Relaxed crystal structures

ZnGeF4 (R-3m), relaxed in r2SCAN:
{"group": "R-3m", "cell": {"a": 7.394, "c": 15.335}, "sites": [["Zn", "9d", 0.5, 0, 0.5], ["Ge", "3a", 0, 0, 0], ["Ge", "6c", 0, 0, 0.3674], ["F", "18h", 0.1175, 0.8825, 0.7069], ["F", "18h", 0.1192, 0.8808, 0.1227]]}

ZnGeF4 (P21/c), relaxed in r2SCAN:
{"group": "P2_1/c", "cell": {"a": 5.106, "b": 5.781, "c": 12.604, "beta": 93.64}, "sites": [["Zn", "4e", 0.2747, 0.1572, -0.0023], ["Ge", "4e", 0.7697, 0.3551, 0.1758], ["F", "4e", 0.9265, 0.1556, 0.0708], ["F", "4e", 0.4612, 0.9381, 0.0991], ["F", "4e", 0.453, 0.3957, 0.0973], ["F", "4e", 0.8934, 0.6124, 0.1044]]}

ZnGeF4 (Cc), relaxed in r2SCAN:
{"group": "Cc", "cell": {"a": 12.54, "b": 4.808, "c": 5.398, "beta": 108.33}, "sites": [["Zn", "4a", 0.25, 0.2471, 0], ["Ge", "4a", 0.0002, 0.2691, 0.1973], ["F", "4a", 0.1853, 0.0494, 0.6669], ["F", "4a", 0.8107, 0.0564, 0.838], ["F", "4a", 0.0843, 0.4337, 0.959], ["F", "4a", 0.9083, 0.432, 0.5503]]}

ZnGeF4 (P21), relaxed in r2SCAN:
{"group": "P2_1", "cell": {"a": 4.745, "b": 4.747, "c": 44.63, "beta": 88.69}, "sites": [["Ge", "2a", 0.1468, 0.5085, 0.0313], ["F", "2a", 0.8132, 0.2569, -0.0006], ["F", "2a", 0.2869, 0.8264, 0.0596], ["Ge", "2a", 0.6387, 0.9839, 0.0706], ["F", "2a", 0.7907, 0.6704, 0.0418], ["F", "2a", 0.2872, 0.2356, 0.1026], ["Ge", "2a", 0.3291, 0.4822, 0.1331], ["F", "2a", 0.6632, 0.7285, 0.1007], ["F", "2a", 0.1723, 0.1708, 0.1625], ["Ge", "2a", 0.8158, 0.021, 0.1747], ["F", "2a", 0.6769, 0.3091, 0.1423], ["F", "2a", 0.1275, 0.8483, 0.2133], ["Ge", "2a", 0.2609, 0.5264, 0.2306], ["F", "2a", 0.7612, 0.2992, 0.2015], ["F", "2a", 0.5807, 0.7424, 0.2437], ["Ge", "2a", 0.7856, 1.0288, 0.2696], ["F", "2a", 0.1057, 0.6417, 0.2711], ["F", "2a", 0.4482, 0.2301, 0.2784], ["Zn", "2a", 0.2884, 0.5006, 0.3087], ["F", "2a", 0.6274, 0.7911, 0.3051], ["F", "2a", 0.9634, 0.224, 0.3123], ["Zn", "2a", 0.7801, 0.0005, 0.3438], ["F", "2a", 0.1062, 0.7179, 0.343], ["F", "2a", 0.47, 0.3005, 0.3439], ["Zn", "2a", 0.2733, 0.503, 0.3783], ["F", "2a", 0.5874, 0.7997, 0.378], ["F", "2a", 0.9657, 0.2073, 0.3789], ["Zn", "2a", 0.7684, 0.0049, 0.4132], ["F", "2a", 0.0762, 0.7055, 0.413], ["F", "2a", 0.4612, 0.304, 0.4132], ["Zn", "2a", 0.2611, 0.5044, 0.4478], ["F", "2a", 0.5671, 0.8053, 0.4478], ["F", "2a", 0.9555, 0.2039, 0.448], ["Zn", "2a", 0.7537, 0.0045, 0.4827], ["F", "2a", 0.0589, 0.7032, 0.4826], ["F", "2a", 0.4487, 0.306, 0.4826]]}

ZnGeF4 (P21), relaxed in r2SCAN:
{"group": "P2_1", "cell": {"a": 4.75, "b": 5.142, "c": 40.778, "beta": 89.83}, "sites": [["Ge", "2a", 0.2257, 0.5506, 0.0246], ["F", "2a", 0.915, 0.2742, 0.0079], ["F", "2a", 0.4567, 0.9396, 0.0418], ["Ge", "2a", 0.7007, 1.0085, 0.0753], ["F", "2a", 0.9514, 0.6567, 0.0535], ["F", "2a", 0.3537, 0.2446, 0.0945], ["Ge", "2a", 0.2524, 0.4921, 0.1258], ["F", "2a", 0.5433, 0.7407, 0.1005], ["F", "2a", 0.058, 0.1224, 0.1529], ["Ge", "2a", 0.7407, 0.032, 0.1763], ["F", "2a", 0.5585, 0.4087, 0.151], ["F", "2a", -0.0005, 0.7629, 0.2037], ["Ge", "2a", 0.2459, 0.5253, 0.2226], ["F", "2a", 0.8369, 0.2507, 0.21], ["F", "2a", 0.435, 0.8509, 0.242], ["Ge", "2a", 0.7233, -0.0199, 0.2726], ["F", "2a", 1.0493, 0.5286, 0.2632], ["F", "2a", 0.5202, 0.2894, 0.2768], ["Zn", "2a", 0.2496, 0.4819, 0.3068], ["F", "2a", 0.4752, 0.822, 0.3076], ["F", "2a", 0.0217, 0.1747, 0.3171], ["F", "2a", 0.026, 0.6714, 0.3425], ["F", "2a", 0.4899, 0.3305, 0.3446], ["Zn", "2a", 0.252, 0.0008, 0.351], ["Zn", "2a", 0.7624, 0.4963, 0.3744], ["F", "2a", 0.9911, 0.1709, 0.3835], ["F", "2a", 0.53, 0.8307, 0.3798], ["F", "2a", 0.525, 0.3303, 0.4127], ["F", "2a", 0.9844, 0.6703, 0.412], ["Zn", "2a", 0.7511, -0.0015, 0.4196], ["Zn", "2a", 0.2501, 0.4958, 0.4431], ["F", "2a", 0.479, 0.828, 0.4497], ["F", "2a", 0.0193, 0.1679, 0.4509], ["F", "2a", 0.0198, 0.6673, 0.4808], ["F", "2a", 0.4793, 0.3274, 0.4813], ["Zn", "2a", 0.2497, -0.0035, 0.4882]]}

ZnGeF4 (Pnma), relaxed in r2SCAN:
{"group": "Pnma", "cell": {"a": 9.09, "b": 6.169, "c": 6.87}, "sites": [["Zn", "4a", 0, 0, 0], ["Ge", "4c", 0.3268, 0.25, 0.0587], ["F", "4c", 0.4093, 0.25, 0.3223], ["F", "4c", 0.0617, 0.25, 0.8483], ["F", "8d", 0.1967, 0.0363, 0.1431]]}

ZnGeF4 (I-4), relaxed in r2SCAN:
{"group": "I-4", "cell": {"a": 9.329, "c": 8.025}, "sites": [["Zn", "8g", 0.0485, 0.1643, 0.1342], ["Ge", "8g", 0.4288, 0.1875, 0.048], ["F", "8g", 0.0396, 0.1341, 0.8768], ["F", "8g", 0.2445, 0.2517, 0.1033], ["F", "8g", 0.3475, 0.0585, 0.8935], ["F", "8g", 0.0628, 0.1727, 0.3812]]}

ZnGeF4 (P-1), relaxed in r2SCAN:
{"group": "P-1", "cell": {"a": 4.004, "b": 5.626, "c": 7.824, "alpha": 81.64, "beta": 74.52, "gamma": 89.88}, "sites": [["Zn", "2i", 0.3008, 0.1809, 0.8945], ["Ge", "2i", 0.9068, 0.2802, 0.3486], ["F", "2i", 0.2111, 0.8726, 0.0894], ["F", "2i", 0.3823, 0.4641, 0.7026], ["F", "2i", 0.1656, 0.3521, 0.1108], ["F", "2i", 0.6218, 0.0564, 0.2912]]}

ZnGeF4 (P21), relaxed in r2SCAN:
{"group": "P2_1", "cell": {"a": 5.642, "b": 3.999, "c": 8.217, "beta": 81.2}, "sites": [["Zn", "2a", 0.1809, 0.246, 0.902], ["Ge", "2a", 0.2805, 0.0784, 0.3166], ["F", "2a", 0.8759, 0.2468, 0.0841], ["F", "2a", 0.4634, 0.2637, 0.7258], ["F", "2a", 0.3567, 0.2071, 0.0979], ["F", "2a", 0.0603, 0.7583, 0.2646]]}

ZnGeF4 (P21/c), relaxed in r2SCAN:
{"group": "P2_1/c", "cell": {"a": 5.625, "b": 4.007, "c": 15.062, "beta": 81.41}, "sites": [["Zn", "4e", 0.1812, 0.9981, 0.6974], ["Ge", "4e", 0.2811, 0.8275, 0.9238], ["F", "4e", 0.8754, 0.9986, 0.7954], ["F", "4e", 0.4623, 0.0132, 0.6007], ["F", "4e", 0.3567, 0.9574, 0.8044], ["F", "4e", 0.0587, 0.5104, 0.895]]}

ZnGeF4 (P21/c), relaxed in r2SCAN:
{"group": "P2_1/c", "cell": {"a": 4.013, "b": 14.816, "c": 11.634, "beta": 90.42}, "sites": [["Zn", "4e", 0.2361, 0.2452, 0.2028], ["Zn", "4e", 0.262, 0.6393, 0.9439], ["Ge", "4e", 0.0974, 0.6362, 0.5556], ["Ge", "4e", 0.4091, 0.5414, 0.2244], ["F", "4e", 0.2254, 0.7434, 0.0565], ["F", "4e", 0.2145, 0.1582, 0.063], ["F", "4e", 0.2254, 0.165, 0.8335], ["F", "4e", 0.2382, 0.1517, 0.5845], ["F", "4e", 0.2643, 0.7403, 0.8164], ["F", "4e", 0.2674, 0.5429, 0.8192], ["F", "4e", 0.2777, 0.1354, 0.3], ["F", "4e", 0.2791, 0.5516, 0.0714]]}
